Relaxed structures from a DFT study of O at the Σ11 (113)[1-10] symmetric tilt grain boundary in fcc Ir

They can include metastable forms and reference structures, such as a clean host or a free molecule. Learned potentials proposed many of the starting structures, and made any amorphous part.

A periodic cell (153 Ir and 1 O atoms), relaxed in r2SCAN with the first 21 atoms held:
154
Lattice="9.5158 -4.5086 0 0 9.0173 0 0 0 25.7641" pbc="T T T"
Ir 7.477 -2.276 0
Ir 0.68 2.233 0
Ir 3.399 2.233 0
Ir 6.117 2.233 0
Ir 8.836 2.233 0
Ir 2.039 6.741 0
Ir 4.758 6.741 0
Ir 2.039 0.203 1.291
Ir 4.758 0.203 1.291
Ir 7.477 0.203 1.291
Ir 0.68 4.712 1.291
Ir 3.399 4.712 1.291
Ir 6.117 4.712 1.291
Ir 8.836 4.712 1.291
Ir 2.039 0.203 24.473
Ir 4.758 0.203 24.473
Ir 7.477 0.203 24.473
Ir 0.68 4.712 24.473
Ir 3.399 4.712 24.473
Ir 6.117 4.712 24.473
Ir 8.836 4.712 24.473
Ir 6.122 -1.834 2.347
Ir 8.839 -1.835 2.344
Ir 2.041 2.673 2.343
Ir 4.761 2.673 2.343
Ir 7.478 2.674 2.348
Ir 0.681 7.182 2.342
Ir 3.401 7.182 2.343
Ir 0.679 0.627 3.556
Ir 3.398 0.626 3.557
Ir 6.115 0.628 3.557
Ir 8.834 0.628 3.558
Ir 2.039 5.136 3.56
Ir 4.758 5.136 3.558
Ir 7.478 5.136 3.557
Ir 4.758 -1.428 4.697
Ir 7.484 -1.426 4.709
Ir 0.68 3.081 4.695
Ir 3.396 3.082 4.695
Ir 6.108 3.083 4.709
Ir 8.835 3.08 4.697
Ir 2.038 7.59 4.698
Ir 8.842 -3.469 5.863
Ir 2.041 1.042 5.868
Ir 4.754 1.039 5.862
Ir 7.476 1.037 5.865
Ir 0.681 5.546 5.868
Ir 3.399 5.546 5.868
Ir 6.121 5.547 5.865
Ir 3.397 -1.01 7.015
Ir 6.116 -1.006 7.016
Ir 8.836 -1.006 7.022
Ir 2.037 3.504 7.03
Ir 4.756 3.502 7.02
Ir 7.476 3.503 7.015
Ir 0.679 8.007 7.015
Ir 7.488 -3.06 8.191
Ir 6.109 1.448 8.19
Ir 0.688 1.466 8.189
Ir 3.393 1.467 8.189
Ir 8.836 1.453 8.186
Ir 2.041 5.964 8.216
Ir 4.76 5.961 8.188
Ir 2.041 -0.592 9.334
Ir 4.759 -0.594 9.319
Ir 7.485 -0.597 9.32
Ir 6.113 3.911 9.322
Ir 8.837 3.914 9.319
Ir 0.701 3.916 9.352
Ir 3.38 3.915 9.352
Ir 6.122 -2.649 10.533
Ir 8.862 -2.625 10.541
Ir 4.73 1.883 10.54
Ir 7.471 1.86 10.533
Ir 0.654 6.386 10.494
Ir 3.421 6.386 10.492
Ir 2.039 1.898 10.561
Ir 0.663 -0.164 11.591
Ir 3.416 -0.166 11.591
Ir 6.129 -0.175 11.585
Ir 8.848 -0.18 11.586
Ir 4.745 4.331 11.585
Ir 7.466 4.334 11.585
O 2.046 4.964 12.406
Ir 2.041 6.873 12.799
Ir 4.761 -2.239 12.861
Ir 7.476 -2.236 12.878
Ir 0.662 2.254 12.874
Ir 3.423 2.253 12.874
Ir 6.124 2.271 12.877
Ir 8.839 2.268 12.861
Ir 0.675 -0.237 14.17
Ir 3.411 -0.236 14.17
Ir 6.121 -0.22 14.171
Ir 8.845 -0.231 14.153
Ir 2.041 4.184 14.158
Ir 4.756 4.277 14.152
Ir 7.478 4.288 14.171
Ir 6.116 -2.686 15.214
Ir 8.832 -2.678 15.227
Ir 2.04 1.803 15.204
Ir 4.763 1.83 15.226
Ir 7.479 1.823 15.214
Ir 0.679 6.33 15.215
Ir 3.4 6.329 15.215
Ir 2.041 -0.64 16.428
Ir 4.761 -0.633 16.432
Ir 7.48 -0.632 16.436
Ir 0.689 3.874 16.427
Ir 3.394 3.874 16.427
Ir 6.117 3.876 16.437
Ir 8.836 3.878 16.433
Ir 7.477 -3.089 17.571
Ir 0.681 1.419 17.574
Ir 3.399 1.418 17.573
Ir 6.118 1.42 17.571
Ir 8.841 1.417 17.568
Ir 2.04 5.928 17.564
Ir 4.755 5.926 17.568
Ir 3.4 -1.04 18.742
Ir 6.118 -1.04 18.745
Ir 8.836 -1.04 18.746
Ir 2.04 3.47 18.742
Ir 4.76 3.469 18.746
Ir 7.477 3.468 18.745
Ir 0.681 7.978 18.741
Ir 8.838 -3.493 19.894
Ir 2.041 1.014 19.894
Ir 4.76 1.015 19.894
Ir 7.481 1.015 19.891
Ir 0.684 5.524 19.894
Ir 3.398 5.525 19.895
Ir 6.117 5.523 19.891
Ir 4.761 -1.447 21.066
Ir 7.479 -1.447 21.068
Ir 0.683 3.062 21.066
Ir 3.401 3.062 21.065
Ir 6.12 3.062 21.068
Ir 8.839 3.062 21.066
Ir 2.042 7.571 21.068
Ir 0.681 0.612 22.205
Ir 3.4 0.612 22.205
Ir 6.118 0.612 22.204
Ir 8.837 0.612 22.204
Ir 2.04 5.12 22.204
Ir 4.759 5.121 22.204
Ir 7.478 5.121 22.204
Ir 6.12 -1.842 23.42
Ir 8.839 -1.841 23.419
Ir 2.042 2.668 23.421
Ir 4.76 2.667 23.419
Ir 7.479 2.667 23.42
Ir 0.681 7.175 23.42
Ir 3.402 7.176 23.42

A periodic cell (154 Ir and 1 O atoms), relaxed in r2SCAN with the first 21 atoms held:
155
Lattice="9.5158 -4.5086 0 0 9.0173 0 0 0 25.7641" pbc="T T T"
Ir 7.477 -2.276 0
Ir 0.68 2.233 0
Ir 3.399 2.233 0
Ir 6.117 2.233 0
Ir 8.836 2.233 0
Ir 2.039 6.741 0
Ir 4.758 6.741 0
Ir 2.039 0.203 1.291
Ir 4.758 0.203 1.291
Ir 7.477 0.203 1.291
Ir 0.68 4.712 1.291
Ir 3.399 4.712 1.291
Ir 6.117 4.712 1.291
Ir 8.836 4.712 1.291
Ir 2.039 0.203 24.473
Ir 4.758 0.203 24.473
Ir 7.477 0.203 24.473
Ir 0.68 4.712 24.473
Ir 3.399 4.712 24.473
Ir 6.117 4.712 24.473
Ir 8.836 4.712 24.473
Ir 6.121 -1.836 2.334
Ir 8.839 -1.836 2.336
Ir 2.041 2.672 2.337
Ir 4.76 2.672 2.336
Ir 7.478 2.672 2.334
Ir 0.682 7.181 2.335
Ir 3.401 7.18 2.336
Ir 0.679 0.627 3.549
Ir 3.397 0.627 3.549
Ir 6.115 0.627 3.546
Ir 8.835 0.626 3.547
Ir 2.038 5.135 3.549
Ir 4.757 5.134 3.547
Ir 7.478 5.135 3.545
Ir 4.758 -1.429 4.681
Ir 7.477 -1.429 4.681
Ir 0.68 3.08 4.684
Ir 3.398 3.08 4.684
Ir 6.116 3.08 4.681
Ir 8.835 3.079 4.682
Ir 2.039 7.589 4.681
Ir 2.04 1.037 5.85
Ir 4.761 1.037 5.849
Ir 7.476 1.035 5.841
Ir 0.679 5.545 5.849
Ir 3.402 5.545 5.849
Ir 6.122 5.544 5.842
Ir 8.836 -3.471 5.85
Ir 3.4 -1.011 6.996
Ir 6.117 -1.009 6.995
Ir 8.834 -1.009 7.002
Ir 2.039 3.497 6.999
Ir 4.759 3.5 7.001
Ir 7.476 3.5 6.995
Ir 0.678 8.006 6.995
Ir 7.476 -3.051 8.164
Ir 0.677 1.456 8.163
Ir 3.404 1.456 8.163
Ir 6.122 1.457 8.164
Ir 8.829 1.453 8.159
Ir 2.04 5.961 8.158
Ir 4.768 5.962 8.159
Ir 2.042 -0.598 9.285
Ir 4.768 -0.601 9.295
Ir 7.473 -0.598 9.307
Ir 0.675 3.9 9.304
Ir 3.407 3.9 9.303
Ir 6.125 3.911 9.307
Ir 8.828 3.907 9.295
Ir 6.12 -2.654 10.522
Ir 8.822 -2.641 10.51
Ir 2.038 1.866 10.503
Ir 4.771 1.868 10.509
Ir 7.474 1.854 10.521
Ir 0.654 6.361 10.464
Ir 3.424 6.361 10.465
Ir 0.658 -0.161 11.544
Ir 3.421 -0.159 11.544
Ir 6.116 -0.181 11.579
Ir 8.843 -0.183 11.586
Ir 4.75 4.325 11.586
Ir 7.477 4.326 11.579
Ir 2.039 4.37 11.571
Ir 2.041 6.944 12.618
Ir 0.648 2.213 12.828
Ir 3.436 2.211 12.827
Ir 4.751 -2.221 12.867
Ir 7.481 -2.237 12.871
Ir 6.12 2.271 12.87
Ir 8.847 2.287 12.869
Ir 2.043 3.958 14.108
Ir 0.676 -0.241 14.173
Ir 3.406 -0.241 14.172
Ir 6.117 -0.22 14.168
Ir 8.844 -0.217 14.17
Ir 4.756 4.29 14.17
Ir 7.482 4.289 14.168
O 2.04 5.905 14.283
Ir 6.175 -2.685 15.217
Ir 8.844 -2.677 15.229
Ir 4.752 1.831 15.23
Ir 7.42 1.825 15.219
Ir 2.04 1.732 15.287
Ir 0.47 6.397 15.372
Ir 3.609 6.395 15.373
Ir 7.485 -0.629 16.444
Ir 0.684 3.878 16.436
Ir 3.397 3.878 16.436
Ir 6.111 3.881 16.446
Ir 2.041 -0.669 16.45
Ir 4.785 -0.597 16.47
Ir 8.81 3.911 16.47
Ir 7.475 -3.073 17.596
Ir 0.675 1.426 17.591
Ir 3.402 1.424 17.591
Ir 6.119 1.435 17.598
Ir 8.811 1.424 17.628
Ir 2.037 5.92 17.592
Ir 4.784 5.932 17.63
Ir 2.04 3.473 18.748
Ir 3.395 -1.03 18.764
Ir 6.116 -1.021 18.771
Ir 8.832 -1.031 18.764
Ir 4.762 3.477 18.765
Ir 7.479 3.488 18.771
Ir 0.684 7.986 18.763
Ir 8.839 -3.484 19.911
Ir 2.04 1.024 19.91
Ir 4.757 1.024 19.911
Ir 7.469 1.023 19.92
Ir 0.676 5.529 19.913
Ir 3.403 5.529 19.911
Ir 6.128 5.531 19.921
Ir 4.759 -1.439 21.083
Ir 7.479 -1.44 21.08
Ir 0.683 3.066 21.076
Ir 3.4 3.066 21.076
Ir 6.119 3.068 21.081
Ir 8.838 3.069 21.084
Ir 2.041 7.574 21.08
Ir 0.681 0.618 22.213
Ir 3.397 0.617 22.214
Ir 6.113 0.616 22.224
Ir 8.836 0.616 22.213
Ir 2.04 5.125 22.209
Ir 4.76 5.126 22.213
Ir 7.482 5.124 22.224
Ir 6.12 -1.84 23.426
Ir 8.839 -1.839 23.427
Ir 2.041 2.67 23.425
Ir 4.758 2.67 23.427
Ir 7.477 2.669 23.425
Ir 0.681 7.177 23.428
Ir 3.4 7.178 23.427

A periodic cell (154 Ir and 1 O atoms), relaxed in r2SCAN with the first 21 atoms held:
155
Lattice="9.5158 -4.5086 0 0 9.0173 0 0 0 25.7641" pbc="T T T"
Ir 7.477 -2.276 0
Ir 0.68 2.233 0
Ir 3.399 2.233 0
Ir 6.117 2.233 0
Ir 8.836 2.233 0
Ir 2.039 6.741 0
Ir 4.758 6.741 0
Ir 2.039 0.203 1.291
Ir 4.758 0.203 1.291
Ir 7.477 0.203 1.291
Ir 0.68 4.712 1.291
Ir 3.399 4.712 1.291
Ir 6.117 4.712 1.291
Ir 8.836 4.712 1.291
Ir 2.039 0.203 24.473
Ir 4.758 0.203 24.473
Ir 7.477 0.203 24.473
Ir 0.68 4.712 24.473
Ir 3.399 4.712 24.473
Ir 6.117 4.712 24.473
Ir 8.836 4.712 24.473
Ir 6.121 -1.839 2.338
Ir 8.84 -1.837 2.34
Ir 2.04 2.671 2.34
Ir 4.759 2.669 2.338
Ir 7.48 2.67 2.338
Ir 0.682 7.179 2.339
Ir 3.4 7.178 2.338
Ir 0.678 0.623 3.551
Ir 3.396 0.623 3.55
Ir 6.115 0.621 3.551
Ir 8.835 0.623 3.553
Ir 2.038 5.131 3.553
Ir 4.758 5.13 3.551
Ir 7.477 5.132 3.551
Ir 4.755 -1.437 4.678
Ir 7.477 -1.434 4.689
Ir 0.679 3.074 4.693
Ir 3.396 3.074 4.689
Ir 6.119 3.071 4.677
Ir 8.836 3.074 4.688
Ir 2.037 7.583 4.688
Ir 8.838 -3.48 5.857
Ir 2.039 1.027 5.857
Ir 4.759 1.028 5.853
Ir 7.479 1.029 5.855
Ir 0.681 5.536 5.858
Ir 3.398 5.537 5.855
Ir 6.118 5.537 5.854
Ir 3.396 -1.019 7
Ir 6.11 -1.021 6.997
Ir 8.833 -1.021 7.015
Ir 2.04 3.488 7.014
Ir 4.764 3.489 6.996
Ir 7.476 3.491 7
Ir 0.677 7.999 7.008
Ir 7.475 -3.065 8.168
Ir 0.681 1.438 8.186
Ir 3.401 1.444 8.168
Ir 6.118 1.445 8.167
Ir 8.84 1.441 8.177
Ir 2.037 5.95 8.177
Ir 4.758 5.953 8.168
Ir 2.045 -0.622 9.309
Ir 4.757 -0.613 9.304
Ir 7.466 -0.615 9.303
Ir 0.681 3.873 9.32
Ir 3.411 3.892 9.303
Ir 6.12 3.895 9.304
Ir 8.833 3.888 9.309
Ir 6.128 -2.662 10.525
Ir 8.838 -2.663 10.538
Ir 2.034 1.848 10.538
Ir 4.745 1.847 10.524
Ir 7.447 1.872 10.505
Ir 0.678 6.324 10.513
Ir 3.425 6.381 10.505
Ir 0.679 -0.281 11.547
Ir 8.693 -0.145 11.544
Ir 2.182 4.366 11.545
Ir 3.408 -0.196 11.582
Ir 6.09 -0.189 11.581
Ir 4.785 4.32 11.582
Ir 7.465 4.311 11.583
Ir 7.483 -2.26 12.88
Ir 4.767 -2.223 12.881
Ir 0.683 1.839 12.883
Ir 3.398 2.249 12.88
Ir 6.113 2.287 12.881
Ir 8.824 2.285 12.879
O 0.681 3.848 12.881
Ir 2.056 6.795 12.881
Ir 0.683 -0.283 14.217
Ir 3.413 -0.2 14.181
Ir 6.093 -0.19 14.183
Ir 8.695 -0.146 14.219
Ir 4.787 4.318 14.182
Ir 7.469 4.309 14.181
Ir 2.183 4.363 14.219
Ir 6.13 -2.663 15.238
Ir 8.84 -2.663 15.225
Ir 2.036 1.844 15.227
Ir 4.747 1.846 15.238
Ir 0.68 6.321 15.249
Ir 7.45 1.87 15.258
Ir 3.428 6.379 15.258
Ir 0.681 3.873 16.444
Ir 2.045 -0.621 16.454
Ir 4.758 -0.614 16.46
Ir 7.467 -0.616 16.461
Ir 3.413 3.892 16.461
Ir 6.12 3.895 16.459
Ir 8.832 3.888 16.455
Ir 7.474 -3.065 17.595
Ir 0.68 1.437 17.578
Ir 3.401 1.443 17.595
Ir 6.117 1.444 17.596
Ir 8.84 1.441 17.587
Ir 2.037 5.95 17.586
Ir 4.758 5.953 17.596
Ir 8.835 -1.022 18.749
Ir 2.041 3.487 18.749
Ir 3.399 -1.02 18.764
Ir 6.112 -1.021 18.767
Ir 4.766 3.487 18.767
Ir 7.479 3.489 18.763
Ir 0.681 7.998 18.756
Ir 8.84 -3.481 19.906
Ir 2.04 1.028 19.906
Ir 4.76 1.027 19.91
Ir 7.479 1.028 19.908
Ir 0.682 5.535 19.906
Ir 3.399 5.536 19.908
Ir 6.119 5.536 19.909
Ir 4.758 -1.438 21.087
Ir 7.481 -1.436 21.075
Ir 0.683 3.073 21.071
Ir 3.4 3.073 21.074
Ir 6.122 3.07 21.087
Ir 8.839 3.073 21.077
Ir 2.04 7.582 21.076
Ir 0.681 0.622 22.212
Ir 3.398 0.622 22.213
Ir 6.117 0.619 22.212
Ir 8.838 0.621 22.21
Ir 2.04 5.13 22.21
Ir 4.76 5.128 22.212
Ir 7.479 5.13 22.213
Ir 6.121 -1.838 23.426
Ir 8.839 -1.837 23.424
Ir 2.04 2.671 23.424
Ir 4.759 2.67 23.427
Ir 7.48 2.67 23.427
Ir 0.682 7.18 23.425
Ir 3.4 7.179 23.427

A periodic cell (154 Ir and 1 O atoms), relaxed in r2SCAN with the first 21 atoms held:
155
Lattice="9.5158 -4.5086 0 0 9.0173 0 0 0 25.7641" pbc="T T T"
Ir 7.477 -2.276 0
Ir 0.68 2.233 0
Ir 3.399 2.233 0
Ir 6.117 2.233 0
Ir 8.836 2.233 0
Ir 2.039 6.741 0
Ir 4.758 6.741 0
Ir 2.039 0.203 1.291
Ir 4.758 0.203 1.291
Ir 7.477 0.203 1.291
Ir 0.68 4.712 1.291
Ir 3.399 4.712 1.291
Ir 6.117 4.712 1.291
Ir 8.836 4.712 1.291
Ir 2.039 0.203 24.473
Ir 4.758 0.203 24.473
Ir 7.477 0.203 24.473
Ir 0.68 4.712 24.473
Ir 3.399 4.712 24.473
Ir 6.117 4.712 24.473
Ir 8.836 4.712 24.473
Ir 6.122 -1.84 2.333
Ir 8.839 -1.838 2.336
Ir 2.041 2.67 2.337
Ir 4.758 2.67 2.333
Ir 7.479 2.669 2.335
Ir 0.682 7.179 2.337
Ir 3.401 7.178 2.334
Ir 0.678 0.621 3.548
Ir 3.397 0.621 3.547
Ir 6.115 0.621 3.546
Ir 8.834 0.621 3.55
Ir 4.757 5.13 3.546
Ir 7.475 5.13 3.547
Ir 2.038 5.129 3.55
Ir 4.763 -1.438 4.671
Ir 7.476 -1.435 4.682
Ir 0.678 3.074 4.685
Ir 3.397 3.073 4.682
Ir 6.11 3.07 4.672
Ir 8.832 3.072 4.678
Ir 2.041 7.581 4.678
Ir 8.837 -3.481 5.845
Ir 2.04 1.027 5.845
Ir 7.475 1.028 5.85
Ir 0.681 5.533 5.85
Ir 3.401 5.536 5.849
Ir 4.757 1.029 5.852
Ir 6.119 5.538 5.851
Ir 3.409 -1.027 6.979
Ir 6.116 -1.02 6.997
Ir 8.833 -1.024 7.003
Ir 2.039 3.484 7.003
Ir 4.756 3.489 6.997
Ir 7.463 3.482 6.98
Ir 0.678 7.99 6.986
Ir 7.474 -3.068 8.162
Ir 0.68 1.435 8.161
Ir 3.401 1.441 8.163
Ir 6.117 1.446 8.172
Ir 8.833 1.434 8.16
Ir 2.043 5.943 8.161
Ir 4.759 5.955 8.172
Ir 2.076 -0.626 9.25
Ir 4.766 -0.606 9.299
Ir 7.467 -0.605 9.305
Ir 0.68 3.875 9.301
Ir 3.408 3.902 9.306
Ir 6.11 3.903 9.298
Ir 8.8 3.883 9.251
Ir 6.122 -2.656 10.532
Ir 8.829 -2.651 10.495
Ir 2.042 1.858 10.495
Ir 4.748 1.853 10.532
Ir 7.461 1.864 10.522
Ir 0.677 6.298 10.488
Ir 3.409 6.372 10.519
Ir 0.68 8.681 11.358
Ir 3.405 -0.196 11.576
Ir 6.107 -0.185 11.582
Ir 8.797 -0.161 11.567
Ir 2.076 4.348 11.568
Ir 4.766 4.324 11.583
Ir 7.469 4.314 11.578
Ir 4.767 -2.218 12.88
Ir 7.465 -2.204 12.88
O 0.685 0.733 12.882
Ir 3.414 2.304 12.881
Ir 6.112 2.291 12.881
Ir 8.827 2.298 12.88
Ir 0.68 2.595 12.881
Ir 2.053 6.808 12.881
Ir 3.409 -0.198 14.186
Ir 6.11 -0.186 14.181
Ir 8.8 -0.163 14.197
Ir 2.08 4.345 14.196
Ir 4.77 4.322 14.181
Ir 7.473 4.31 14.187
Ir 0.682 8.68 14.405
Ir 6.125 -2.657 15.23
Ir 4.751 1.852 15.23
Ir 7.464 1.862 15.241
Ir 3.412 6.371 15.241
Ir 8.832 -2.653 15.267
Ir 2.044 1.856 15.269
Ir 0.68 6.296 15.274
Ir 2.078 -0.625 16.513
Ir 4.768 -0.606 16.465
Ir 7.468 -0.605 16.458
Ir 0.681 3.874 16.463
Ir 3.41 3.903 16.458
Ir 6.111 3.903 16.464
Ir 8.801 3.884 16.513
Ir 7.474 -3.067 17.6
Ir 0.68 1.433 17.602
Ir 3.402 1.441 17.601
Ir 6.117 1.447 17.591
Ir 8.833 1.434 17.603
Ir 2.043 5.943 17.603
Ir 4.759 5.955 17.591
Ir 3.411 -1.027 18.784
Ir 6.118 -1.02 18.767
Ir 8.835 -1.025 18.761
Ir 2.041 3.484 18.761
Ir 4.759 3.488 18.767
Ir 7.466 3.481 18.784
Ir 0.681 7.989 18.777
Ir 8.838 -3.482 19.918
Ir 2.041 1.027 19.918
Ir 4.759 1.029 19.912
Ir 7.476 1.028 19.914
Ir 0.681 5.534 19.913
Ir 3.402 5.536 19.914
Ir 6.12 5.538 19.912
Ir 4.767 -1.439 21.092
Ir 7.479 -1.437 21.081
Ir 0.682 3.072 21.079
Ir 3.401 3.072 21.081
Ir 6.113 3.07 21.092
Ir 8.836 3.071 21.086
Ir 2.045 7.579 21.085
Ir 0.681 0.62 22.215
Ir 3.4 0.62 22.217
Ir 6.118 0.619 22.218
Ir 8.837 0.619 22.214
Ir 2.04 5.128 22.214
Ir 4.759 5.128 22.218
Ir 7.477 5.127 22.216
Ir 6.122 -1.839 23.431
Ir 8.839 -1.838 23.427
Ir 2.04 2.67 23.427
Ir 4.758 2.669 23.431
Ir 7.479 2.67 23.429
Ir 0.682 7.179 23.427
Ir 3.401 7.179 23.43

A periodic cell (154 Ir and 1 O atoms), relaxed in r2SCAN with the first 21 atoms held:
155
Lattice="9.5158 -4.5086 0 0 9.0173 0 0 0 25.7641" pbc="T T T"
Ir 7.477 -2.276 0
Ir 0.68 2.233 0
Ir 3.399 2.233 0
Ir 6.117 2.233 0
Ir 8.836 2.233 0
Ir 2.039 6.741 0
Ir 4.758 6.741 0
Ir 2.039 0.203 1.291
Ir 4.758 0.203 1.291
Ir 7.477 0.203 1.291
Ir 0.68 4.712 1.291
Ir 3.399 4.712 1.291
Ir 6.117 4.712 1.291
Ir 8.836 4.712 1.291
Ir 2.039 0.203 24.473
Ir 4.758 0.203 24.473
Ir 7.477 0.203 24.473
Ir 0.68 4.712 24.473
Ir 3.399 4.712 24.473
Ir 6.117 4.712 24.473
Ir 8.836 4.712 24.473
Ir 6.12 -1.835 2.34
Ir 8.839 -1.838 2.338
Ir 2.042 2.672 2.337
Ir 4.76 2.672 2.34
Ir 7.478 2.671 2.338
Ir 0.682 7.177 2.336
Ir 3.401 7.181 2.338
Ir 0.678 0.618 3.543
Ir 3.403 0.619 3.541
Ir 7.47 5.129 3.54
Ir 6.118 0.624 3.556
Ir 8.834 0.621 3.551
Ir 2.039 5.129 3.552
Ir 4.756 5.132 3.556
Ir 4.758 -1.43 4.692
Ir 7.474 -1.433 4.686
Ir 0.679 3.068 4.682
Ir 3.401 3.076 4.685
Ir 6.116 3.079 4.692
Ir 8.832 3.069 4.682
Ir 2.042 7.579 4.682
Ir 8.807 -3.485 5.817
Ir 2.07 1.025 5.817
Ir 0.681 5.525 5.847
Ir 4.766 1.038 5.854
Ir 7.471 1.037 5.861
Ir 3.406 5.546 5.862
Ir 6.111 5.547 5.854
Ir 3.412 -1.005 7.011
Ir 6.124 -1.021 7.017
Ir 8.838 -1.019 7.013
Ir 2.036 3.491 7.013
Ir 4.748 3.488 7.017
Ir 7.46 3.504 7.012
Ir 0.677 7.959 6.984
Ir 0.682 1.315 7.962
Ir 7.474 -3.072 8.193
Ir 3.403 1.436 8.192
Ir 6.121 1.443 8.188
Ir 8.804 1.485 8.157
Ir 2.074 5.992 8.157
Ir 4.756 5.951 8.188
Ir 2.048 -0.601 9.339
Ir 4.762 -0.621 9.328
Ir 7.48 -0.615 9.334
Ir 3.398 3.893 9.335
Ir 6.115 3.889 9.328
Ir 8.829 3.907 9.338
Ir 0.68 4.171 9.29
O 0.678 2.26 9.673
Ir 6.055 -2.677 10.549
Ir 4.817 1.832 10.548
Ir 7.484 1.829 10.555
Ir 3.387 6.338 10.555
Ir 0.678 6.411 10.589
Ir 8.613 -2.721 10.721
Ir 2.259 1.786 10.72
Ir 3.439 -0.268 11.629
Ir 0.679 -0.173 11.619
Ir 6.126 -0.214 11.611
Ir 8.834 -0.203 11.608
Ir 7.435 4.241 11.628
Ir 2.039 4.305 11.607
Ir 4.748 4.295 11.612
Ir 4.767 -2.246 12.918
Ir 0.682 2.293 12.917
Ir 6.112 2.261 12.917
Ir 8.835 2.284 12.91
Ir 2.044 6.791 12.91
Ir 7.449 -2.214 12.969
Ir 3.429 2.293 12.967
Ir 0.682 -0.191 14.194
Ir 3.406 -0.189 14.2
Ir 6.118 -0.198 14.204
Ir 8.841 -0.189 14.198
Ir 2.038 4.32 14.197
Ir 4.76 4.31 14.203
Ir 7.474 4.32 14.2
Ir 0.68 6.354 15.245
Ir 6.108 -2.665 15.265
Ir 8.834 -2.664 15.257
Ir 2.043 1.845 15.257
Ir 4.768 1.845 15.265
Ir 7.479 1.844 15.253
Ir 3.397 6.353 15.253
Ir 2.039 -0.615 16.46
Ir 4.759 -0.612 16.466
Ir 7.481 -0.609 16.465
Ir 0.68 3.896 16.465
Ir 3.396 3.9 16.466
Ir 6.119 3.896 16.465
Ir 8.839 3.894 16.459
Ir 7.477 -3.063 17.599
Ir 0.68 1.444 17.595
Ir 3.398 1.445 17.599
Ir 6.12 1.442 17.606
Ir 8.837 1.446 17.598
Ir 2.038 5.954 17.597
Ir 4.756 5.951 17.606
Ir 3.399 -1.02 18.766
Ir 6.118 -1.021 18.766
Ir 8.837 -1.021 18.767
Ir 2.039 3.488 18.766
Ir 4.758 3.488 18.765
Ir 7.479 3.488 18.765
Ir 0.68 7.998 18.764
Ir 8.838 -3.48 19.914
Ir 2.04 1.029 19.914
Ir 4.759 1.029 19.914
Ir 7.481 1.028 19.916
Ir 0.681 5.538 19.913
Ir 3.398 5.537 19.916
Ir 6.119 5.537 19.914
Ir 4.76 -1.435 21.081
Ir 7.479 -1.436 21.081
Ir 0.682 3.073 21.082
Ir 3.4 3.073 21.082
Ir 6.12 3.073 21.081
Ir 8.838 3.074 21.081
Ir 2.04 7.582 21.081
Ir 0.68 0.622 22.215
Ir 3.4 0.621 22.215
Ir 6.119 0.621 22.216
Ir 8.838 0.621 22.216
Ir 2.04 5.13 22.215
Ir 4.758 5.13 22.215
Ir 7.476 5.13 22.215
Ir 6.119 -1.838 23.428
Ir 8.838 -1.838 23.429
Ir 2.041 2.67 23.428
Ir 4.76 2.671 23.428
Ir 7.479 2.671 23.428
Ir 0.682 7.179 23.428
Ir 3.4 7.18 23.427
